Relaxed structures from a DFT study of interstitial Si in GaAl7N8 (Cm)

They can include metastable forms and reference structures, such as a clean host or a free molecule. Learned potentials proposed many of the starting structures, and made any amorphous part.

A periodic cell (Al28Ga4N32Si, charge -1, atomic moments summing to 0.5 μB), relaxed in r2SCAN:
65
Lattice="-5.0094 -6.2314 -5.3961 5.0094 -6.2314 5.3961 -5.0098 -6.2314 5.3975" pbc="T T T"
Al -5.029 -7.799 -2.77
Al -2.699 -6.277 -2.119
N -4.61 -6.162 -2.03
N -4.358 -9.296 -1.843
Al -2.466 -9.229 -1.771
Al -2.488 -3.102 -1.773
N -2.913 -6.922 -0.453
N -1.933 -12.398 -0.004
Ga -5.023 -9.377 -0.019
N -1.857 -9.4 0.024
N -6.935 -9.319 0.021
Al -4.727 -6.293 -0.05
Al 0.012 -3.139 0.02
N -1.89 -2.926 0.021
Si -1.642 -5.95 0.117
Al -7.498 -10.873 0.859
N -4.398 -10.949 0.91
Al -2.51 -10.898 0.898
N 0.646 -10.838 0.865
N 0.642 -1.583 0.871
Al -2.679 -8.012 0.978
N 0.82 -7.887 0.959
N 0.763 -4.585 0.957
N -4.568 -7.885 1.073
Al -2.589 -4.267 1.139
N -6.85 -14.013 2.557
Al -0.028 -10.799 2.608
Al 0.025 -7.747 2.649
Al -4.964 -13.969 2.661
N -1.885 -14.024 2.671
N -6.915 -10.895 2.663
Al -4.99 -10.929 2.715
N -1.896 -10.811 2.658
N -1.906 -7.786 2.7
Al 0.032 -4.629 2.687
Al -5.048 -7.794 2.814
N -1.874 -4.529 2.853
N -4.16 -12.456 3.425
N 0.635 -9.31 3.533
N -4.414 -15.521 3.593
Al -2.287 -12.416 3.561
N -4.426 -9.372 3.634
Al -2.527 -9.336 3.598
N -4.37 -6.202 3.555
Al -2.475 -6.179 3.554
N 0.587 -6.196 3.58
Al 2.493 -6.175 3.607
Al -2.518 -15.474 3.675
Ga -4.526 -12.515 5.327
Ga -4.995 -18.665 5.392
Al -4.973 -15.529 5.398
N -1.795 -12.44 5.404
N -1.921 -9.338 5.351
Ga 0.003 -9.318 5.355
N -1.903 -6.21 5.361
Al -0.007 -6.215 5.371
Al -2.481 -7.793 6.212
Al -2.375 -10.874 6.325
N 0.589 -10.87 6.347
N 0.626 -7.729 6.271
Al 2.502 -7.668 6.296
Al -2.319 -14 6.364
N -1.882 -10.853 8.144
Al -0.011 -10.871 8.125
N -1.901 -13.977 8.193
